Relaxed structures: R-3m NaInSe2(10-14) on Pnma Sb2Se3(101)

2 cells of NaInSe2(10-14) on 1 of Sb2Se3(101), with [1-210] along [010]; the film is strained by +0.8% and +0.3% in the plane and +0.0% along its normal. The learned potential PET-MAD placed the film on the substrate, for up to three pairs of terminations. DFT then relaxed up to 6 Å on each side of the interface, with the rest of the substrate held and the rest of the film rigid, and the same atoms of each slab alone.

The interface (16 In, 16 Na, 24 Sb and 68 Se atoms), relaxed in r2SCAN+rVV10:
124
Lattice="3.9915 0 0 0 16.7098 0 0 0 61.44" pbc="T T F"
Se 2.996 14.915 6.838
Se 0.998 11.791 8.096
Se 0.988 8.284 8.535
Sb 1.002 14.415 8.496
Sb 2.983 6.592 8.995
Sb 2.994 11.035 9.923
Se 0.995 4.117 9.959
Sb 2.987 1.997 10.574
Se 2.996 13.41 10.933
Se 0.995 0.184 11.298
Se 2.987 6.963 11.592
Se 1.001 10.396 12.107
Sb 0.987 5.099 12.338
Se 2.994 2.97 12.969
Sb 0.998 12.845 12.985
Sb 0.998 0.626 13.949
Se 2.994 15.548 14.112
Sb 2.994 9.497 14.45
Se 2.994 12.143 14.827
Se 2.994 6.311 15.021
Se 0.998 9.389 16.242
Se 0.998 3.556 16.436
Sb 0.998 6.202 16.814
Se 0.998 0.151 17.151
Sb 2.994 15.073 17.314
Sb 2.994 2.855 18.279
Se 0.998 12.729 18.294
Sb 2.994 10.597 18.91
Se 2.994 5.293 19.186
Se 0.998 8.777 19.667
Se 2.994 15.53 19.947
Se 0.998 2.304 20.428
Sb 0.998 13.71 20.704
Sb 0.998 4.742 21.336
Se 2.994 11.578 21.32
Sb 0.998 9.234 22.3
Se 2.994 7.446 22.463
Sb 2.994 1.395 22.801
Se 2.994 4.041 23.178
Se 2.994 14.918 23.372
Se 0.998 1.286 24.593
Se 0.998 12.164 24.788
Sb 0.998 14.809 25.165
Se 0.998 8.759 25.503
Sb 2.994 6.971 25.665
Sb 2.994 11.462 26.63
Se 0.998 4.51 26.79
Sb 2.994 2.417 27.451
Se 2.994 13.82 27.713
Se 0.998 0.566 28.253
Se 2.994 7.306 28.308
Se 0.998 10.802 28.596
Sb 0.998 5.521 29.194
Se 2.994 3.452 29.834
Sb 0.997 13.072 29.887
Sb 2.993 9.472 30.462
Sb 0.998 0.989 30.875
Se 2.993 15.973 31.294
Se 2.993 12.001 31.551
Se 0.998 8.14 31.673
Se 0.992 5.563 34.043
Na 2.991 8.039 34.236
Se 0.996 14.086 34.177
Se 0.995 1.895 34.312
Na 2.991 16.283 34.29
In 2.989 3.845 34.524
Se 0.995 10.382 34.522
In 2.991 12.33 34.61
Na 0.994 6.07 37.082
Na 0.995 14.39 37.148
In 0.995 1.813 37.186
Se 2.99 3.75 37.186
In 0.995 10.232 37.216
Se 2.99 8.297 37.278
Se 2.99 12.191 37.284
Se 2.99 16.646 37.264
Se 0.994 1.842 39.985
Se 0.994 10.197 39.985
Na 2.991 4.108 40.075
In 2.99 8.287 40.072
Na 2.991 12.463 40.075
In 2.99 16.642 40.072
Se 0.996 6.375 40.164
Se 0.996 14.73 40.164
Na 0.995 2.182 42.943
In 0.995 6.361 42.941
Se 2.99 8.271 42.853
Na 0.995 10.537 42.943
In 0.995 14.716 42.941
Se 2.99 16.625 42.853
Se 2.992 4.449 43.032
Se 2.992 12.804 43.032
Se 0.994 6.344 45.722
Se 0.994 14.699 45.722
Na 2.991 0.255 45.811
In 2.99 4.435 45.809
Na 2.991 8.61 45.811
In 2.99 12.79 45.809
Se 0.996 2.522 45.9
Se 0.996 10.877 45.9
Se 2.99 4.418 48.59
Se 2.99 12.773 48.59
In 0.995 2.508 48.677
Na 0.995 6.684 48.679
In 0.995 10.863 48.677
Na 0.995 15.039 48.679
Se 2.992 0.596 48.768
Se 2.992 8.951 48.768
Se 0.995 2.489 51.462
Se 0.996 6.995 51.493
Se 0.995 10.844 51.462
Se 0.996 15.35 51.493
In 2.992 0.588 51.56
Na 2.992 4.736 51.611
In 2.992 8.943 51.56
Na 2.992 13.091 51.611
In 0.998 6.829 54.141
In 0.998 15.184 54.141
Se 2.99 0.434 54.32
Se 2.99 8.789 54.32
Na 1 2.777 54.428
Na 1 11.132 54.428
Se 2.996 5.08 54.623
Se 2.996 13.435 54.623

The strained slab of R-3m NaInSe2(10-14) alone (16 In, 16 Na and 32 Se atoms), relaxed in r2SCAN+rVV10:
64
Lattice="3.9915 0 0 0 16.7098 0 0 0 33.6" pbc="T T F"
Se 0.997 5.696 6.554
Se 0.999 14.051 6.553
Na 2.993 7.998 6.752
Na 2.989 16.354 6.751
Se 0.994 1.99 6.86
Se 0.994 10.345 6.859
In 2.991 3.95 7.036
In 2.993 12.306 7.036
In 0.995 1.841 9.615
Na 0.996 6.047 9.566
In 0.995 10.195 9.616
Na 0.994 14.403 9.565
Se 2.992 3.79 9.685
Se 2.99 8.293 9.712
Se 2.993 12.145 9.685
Se 2.99 16.649 9.712
Se 0.994 1.83 12.41
Se 0.994 10.185 12.41
Na 2.991 4.096 12.499
In 2.99 8.275 12.497
Na 2.991 12.451 12.499
In 2.99 16.63 12.497
Se 0.996 6.363 12.588
Se 0.996 14.718 12.588
Se 2.99 8.258 15.278
Se 2.99 16.613 15.278
Na 0.995 2.17 15.367
In 0.995 6.349 15.365
Na 0.995 10.524 15.367
In 0.995 14.704 15.365
Se 2.992 4.436 15.457
Se 2.992 12.791 15.457
Se 0.994 6.332 18.146
Se 0.994 14.687 18.146
Na 2.991 0.243 18.236
In 2.99 4.423 18.233
Na 2.991 8.598 18.236
In 2.99 12.777 18.233
Se 0.996 2.51 18.325
Se 0.996 10.865 18.325
Se 2.99 4.406 21.015
Se 2.99 12.761 21.015
In 0.995 2.496 21.102
Na 0.995 6.672 21.104
In 0.995 10.851 21.102
Na 0.995 15.027 21.104
Se 2.992 0.584 21.193
Se 2.992 8.939 21.193
Se 0.995 2.477 23.886
Se 0.996 6.983 23.918
Se 0.995 10.831 23.886
Se 0.996 15.338 23.918
In 2.992 0.576 23.985
Na 2.992 4.724 24.036
In 2.992 8.931 23.985
Na 2.992 13.079 24.036
In 0.998 6.817 26.566
In 0.998 15.172 26.566
Se 2.99 0.422 26.745
Se 2.99 8.777 26.745
Na 1 2.765 26.853
Na 1 11.12 26.853
Se 2.996 5.068 27.047
Se 2.996 13.423 27.047
